Relaxed structures from a DFT study of atomic H adsorbed on Ru(0001) precovered with 6.9 Cl per nm²

They can include metastable forms and reference structures, such as a clean host or a free molecule. Learned potentials proposed many of the starting structures, and made any amorphous part.

A slab (Cl7HRu64), relaxed in rev-vdW-DF2 with the first 32 atoms held:
72
Lattice="10.8425 0 0 -5.4212 9.3898 0 0 0 22.5" pbc="T T F"
Ru 0 1.565 6
Ru 2.711 1.565 6
Ru 5.421 1.565 6
Ru 8.132 1.565 6
Ru -1.355 3.912 6
Ru 1.355 3.912 6
Ru 4.066 3.912 6
Ru 6.777 3.912 6
Ru -2.711 6.26 6
Ru 0 6.26 6
Ru 2.711 6.26 6
Ru 5.421 6.26 6
Ru -4.066 8.607 6
Ru -1.355 8.607 6
Ru 1.355 8.607 6
Ru 4.066 8.607 6
Ru 1.355 0.783 8.138
Ru 4.066 0.783 8.138
Ru 6.777 0.783 8.138
Ru 9.487 0.783 8.138
Ru 0 3.13 8.138
Ru 2.711 3.13 8.138
Ru 5.421 3.13 8.138
Ru 8.132 3.13 8.138
Ru -1.355 5.477 8.138
Ru 1.355 5.477 8.138
Ru 4.066 5.477 8.138
Ru 6.777 5.477 8.138
Ru -2.711 7.825 8.138
Ru 0 7.825 8.138
Ru 2.711 7.825 8.138
Ru 5.421 7.825 8.138
Ru 0.005 1.568 10.258
Ru 2.713 1.56 10.274
Ru 5.424 1.564 10.281
Ru 8.126 1.555 10.269
Ru -1.356 3.917 10.261
Ru 1.362 3.91 10.264
Ru 4.077 3.9 10.275
Ru 6.778 3.917 10.27
Ru -2.697 6.255 10.268
Ru 0.008 6.256 10.265
Ru 2.702 6.26 10.275
Ru 5.439 6.265 10.263
Ru -4.064 8.604 10.266
Ru -1.348 8.61 10.273
Ru 1.362 8.604 10.293
Ru 4.066 8.601 10.261
Ru 1.368 0.77 12.31
Ru 4.062 0.793 12.347
Ru 9.49 0.8 12.308
Ru -0.019 3.124 12.306
Ru 8.159 3.127 12.308
Ru 2.683 3.151 12.325
Ru 1.369 5.43 12.33
Ru -1.337 5.497 12.324
Ru 4.103 5.476 12.291
Ru 6.772 5.48 12.316
Ru -2.736 7.846 12.316
Ru 5.389 7.847 12.318
Ru 6.764 0.813 12.361
Ru 5.443 3.126 12.355
Ru -0.036 7.755 12.361
Ru 2.777 7.814 12.369
H 1.371 8.545 13.276
Cl 5.535 1.494 14.338
Cl -1.381 2.432 14.27
Cl 5.57 4.92 14.308
Cl -3.094 9.326 14.337
Cl 2.091 4.299 14.38
Cl -0.858 6.647 14.392
Cl 4.127 8.034 14.387

A slab (Cl7HRu64), relaxed in rev-vdW-DF2 with the first 32 atoms held:
72
Lattice="10.8425 0 0 -5.4212 9.3898 0 0 0 22.5" pbc="T T F"
Ru 0 1.565 6
Ru 2.711 1.565 6
Ru 5.421 1.565 6
Ru 8.132 1.565 6
Ru -1.355 3.912 6
Ru 1.355 3.912 6
Ru 4.066 3.912 6
Ru 6.777 3.912 6
Ru -2.711 6.26 6
Ru 0 6.26 6
Ru 2.711 6.26 6
Ru 5.421 6.26 6
Ru -4.066 8.607 6
Ru -1.355 8.607 6
Ru 1.355 8.607 6
Ru 4.066 8.607 6
Ru 1.355 0.783 8.138
Ru 4.066 0.783 8.138
Ru 6.777 0.783 8.138
Ru 9.487 0.783 8.138
Ru 0 3.13 8.138
Ru 2.711 3.13 8.138
Ru 5.421 3.13 8.138
Ru 8.132 3.13 8.138
Ru -1.355 5.477 8.138
Ru 1.355 5.477 8.138
Ru 4.066 5.477 8.138
Ru 6.777 5.477 8.138
Ru -2.711 7.825 8.138
Ru 0 7.825 8.138
Ru 2.711 7.825 8.138
Ru 5.421 7.825 8.138
Ru 0.015 1.573 10.257
Ru 2.719 1.556 10.293
Ru 5.428 1.563 10.259
Ru 8.122 1.567 10.271
Ru -1.355 3.902 10.262
Ru 1.355 3.907 10.271
Ru 4.068 3.907 10.269
Ru 6.783 3.914 10.271
Ru -2.713 6.253 10.261
Ru 0.007 6.262 10.262
Ru 2.712 6.254 10.271
Ru 5.43 6.257 10.27
Ru -4.06 8.61 10.285
Ru -1.356 8.615 10.283
Ru 1.362 8.608 10.264
Ru 4.077 8.591 10.27
Ru 6.784 0.737 12.329
Ru 9.514 0.771 12.279
Ru -0.042 3.149 12.332
Ru 5.424 3.094 12.313
Ru 8.156 3.136 12.327
Ru 2.675 3.168 12.334
Ru -1.36 5.489 12.299
Ru 1.371 5.454 12.318
Ru 4.092 5.49 12.321
Ru 6.755 5.479 12.328
Ru -2.682 7.796 12.349
Ru 0.005 7.814 12.321
Ru 2.689 7.835 12.32
Ru 5.427 7.817 12.346
Ru 1.322 0.788 12.361
Ru 4.112 0.827 12.375
H 2.725 0.037 13.305
Cl -0.009 0.1 14.291
Cl -1.379 6.98 14.28
Cl 4.78 2.037 14.396
Cl -1.443 3.249 14.382
Cl 2.095 4.447 14.381
Cl 5.504 5.841 14.355
Cl 1.932 8.855 14.374

A slab (Cl7HRu64), relaxed in rev-vdW-DF2 with the first 32 atoms held:
72
Lattice="10.8425 0 0 -5.4212 9.3898 0 0 0 22.5" pbc="T T F"
Ru 0 1.565 6
Ru 2.711 1.565 6
Ru 5.421 1.565 6
Ru 8.132 1.565 6
Ru -1.355 3.912 6
Ru 1.355 3.912 6
Ru 4.066 3.912 6
Ru 6.777 3.912 6
Ru -2.711 6.26 6
Ru 0 6.26 6
Ru 2.711 6.26 6
Ru 5.421 6.26 6
Ru -4.066 8.607 6
Ru -1.355 8.607 6
Ru 1.355 8.607 6
Ru 4.066 8.607 6
Ru 1.355 0.783 8.138
Ru 4.066 0.783 8.138
Ru 6.777 0.783 8.138
Ru 9.487 0.783 8.138
Ru 0 3.13 8.138
Ru 2.711 3.13 8.138
Ru 5.421 3.13 8.138
Ru 8.132 3.13 8.138
Ru -1.355 5.477 8.138
Ru 1.355 5.477 8.138
Ru 4.066 5.477 8.138
Ru 6.777 5.477 8.138
Ru -2.711 7.825 8.138
Ru 0 7.825 8.138
Ru 2.711 7.825 8.138
Ru 5.421 7.825 8.138
Ru 0.006 1.568 10.258
Ru 2.713 1.56 10.274
Ru 5.424 1.563 10.281
Ru 8.126 1.554 10.269
Ru -1.356 3.917 10.261
Ru 1.363 3.91 10.264
Ru 4.078 3.899 10.276
Ru 6.778 3.917 10.27
Ru -2.697 6.255 10.268
Ru 0.008 6.256 10.265
Ru 2.703 6.261 10.276
Ru 5.439 6.265 10.263
Ru -4.064 8.604 10.266
Ru -1.348 8.61 10.273
Ru 1.362 8.604 10.293
Ru 4.066 8.601 10.261
Ru 1.368 0.77 12.311
Ru 4.062 0.793 12.347
Ru 9.491 0.802 12.308
Ru -0.018 3.124 12.305
Ru 8.159 3.127 12.308
Ru 2.683 3.151 12.326
Ru 1.369 5.431 12.329
Ru -1.337 5.497 12.324
Ru 4.102 5.475 12.291
Ru 6.773 5.479 12.316
Ru -2.736 7.846 12.316
Ru 5.388 7.847 12.319
Ru 6.764 0.813 12.361
Ru 5.444 3.125 12.356
Ru -0.036 7.755 12.36
Ru 2.778 7.814 12.369
H 1.371 8.547 13.275
Cl 5.535 1.493 14.338
Cl -1.38 2.423 14.269
Cl 5.578 4.915 14.308
Cl -3.095 9.323 14.337
Cl 2.1 4.304 14.38
Cl -0.855 6.647 14.393
Cl 4.124 8.015 14.389

A slab (Cl7HRu64), relaxed in rev-vdW-DF2 with the first 32 atoms held:
72
Lattice="10.8425 0 0 -5.4212 9.3898 0 0 0 22.5" pbc="T T F"
Ru 0 1.565 6
Ru 2.711 1.565 6
Ru 5.421 1.565 6
Ru 8.132 1.565 6
Ru -1.355 3.912 6
Ru 1.355 3.912 6
Ru 4.066 3.912 6
Ru 6.777 3.912 6
Ru -2.711 6.26 6
Ru 0 6.26 6
Ru 2.711 6.26 6
Ru 5.421 6.26 6
Ru -4.066 8.607 6
Ru -1.355 8.607 6
Ru 1.355 8.607 6
Ru 4.066 8.607 6
Ru 1.355 0.783 8.138
Ru 4.066 0.783 8.138
Ru 6.777 0.783 8.138
Ru 9.487 0.783 8.138
Ru 0 3.13 8.138
Ru 2.711 3.13 8.138
Ru 5.421 3.13 8.138
Ru 8.132 3.13 8.138
Ru -1.355 5.477 8.138
Ru 1.355 5.477 8.138
Ru 4.066 5.477 8.138
Ru 6.777 5.477 8.138
Ru -2.711 7.825 8.138
Ru 0 7.825 8.138
Ru 2.711 7.825 8.138
Ru 5.421 7.825 8.138
Ru 0.005 1.563 10.259
Ru 2.708 1.558 10.267
Ru 5.429 1.563 10.263
Ru 8.134 1.556 10.287
Ru -1.352 3.911 10.276
Ru 1.36 3.911 10.265
Ru 4.075 3.908 10.27
Ru 6.78 3.918 10.271
Ru -2.708 6.257 10.268
Ru 0.01 6.262 10.273
Ru 2.7 6.258 10.265
Ru 5.432 6.266 10.256
Ru -4.062 8.608 10.261
Ru -1.344 8.604 10.27
Ru 1.362 8.615 10.292
Ru 4.068 8.607 10.262
Ru 1.366 0.756 12.317
Ru 4.074 0.796 12.32
Ru 9.51 0.808 12.321
Ru -0.007 3.095 12.319
Ru 5.418 3.111 12.314
Ru 2.692 3.151 12.316
Ru 8.109 3.162 12.345
Ru 1.368 5.426 12.339
Ru -1.323 5.512 12.322
Ru 4.086 5.497 12.293
Ru 6.79 5.47 12.319
Ru 5.405 7.822 12.303
Ru -2.729 7.854 12.313
Ru 6.753 0.825 12.376
Ru -0.02 7.78 12.363
Ru 2.768 7.805 12.351
H 1.422 8.598 13.304
Cl 5.431 1.637 14.298
Cl -1.002 2.071 14.346
Cl 4.149 7.099 14.271
Cl 2.123 4.233 14.387
Cl 7.364 4.537 14.411
Cl -0.645 6.642 14.402
Cl -3.192 9.178 14.351

A slab (Cl7HRu64), relaxed in rev-vdW-DF2 with the first 32 atoms held:
72
Lattice="10.8425 0 0 -5.4212 9.3898 0 0 0 22.5" pbc="T T F"
Ru 0 1.565 6
Ru 2.711 1.565 6
Ru 5.421 1.565 6
Ru 8.132 1.565 6
Ru -1.355 3.912 6
Ru 1.355 3.912 6
Ru 4.066 3.912 6
Ru 6.777 3.912 6
Ru -2.711 6.26 6
Ru 0 6.26 6
Ru 2.711 6.26 6
Ru 5.421 6.26 6
Ru -4.066 8.607 6
Ru -1.355 8.607 6
Ru 1.355 8.607 6
Ru 4.066 8.607 6
Ru 1.355 0.783 8.138
Ru 4.066 0.783 8.138
Ru 6.777 0.783 8.138
Ru 9.487 0.783 8.138
Ru 0 3.13 8.138
Ru 2.711 3.13 8.138
Ru 5.421 3.13 8.138
Ru 8.132 3.13 8.138
Ru -1.355 5.477 8.138
Ru 1.355 5.477 8.138
Ru 4.066 5.477 8.138
Ru 6.777 5.477 8.138
Ru -2.711 7.825 8.138
Ru 0 7.825 8.138
Ru 2.711 7.825 8.138
Ru 5.421 7.825 8.138
Ru 0.004 1.555 10.254
Ru 2.711 1.558 10.293
Ru 5.429 1.579 10.278
Ru 8.137 1.561 10.271
Ru -1.351 3.909 10.258
Ru 1.364 3.902 10.257
Ru 4.071 3.894 10.279
Ru 6.775 3.902 10.28
Ru 5.426 6.238 10.268
Ru -2.709 6.259 10.254
Ru 0.003 6.262 10.257
Ru 2.712 6.257 10.261
Ru -4.05 8.613 10.29
Ru -1.357 8.603 10.286
Ru 1.354 8.602 10.268
Ru 4.058 8.612 10.265
Ru 6.781 0.748 12.317
Ru 9.512 0.794 12.325
Ru 0.015 3.144 12.302
Ru 2.726 3.136 12.328
Ru 8.118 3.116 12.308
Ru -1.33 5.477 12.303
Ru 1.335 5.465 12.305
Ru 4.053 5.493 12.311
Ru 6.805 5.497 12.322
Ru 0.017 7.825 12.322
Ru 2.722 7.802 12.316
Ru 5.391 7.809 12.287
Ru 1.303 0.797 12.382
Ru 4.093 0.755 12.354
Ru 5.422 3.165 12.438
Ru -2.72 7.768 12.37
H 2.669 0.011 13.326
Cl 0.031 4.755 14.259
Cl 3.91 7.01 14.277
Cl 0.087 9.233 14.287
Cl -0.087 0.918 14.391
Cl 7.165 2.953 14.444
Cl 3.783 3.161 14.435
Cl -3.412 6.621 14.396
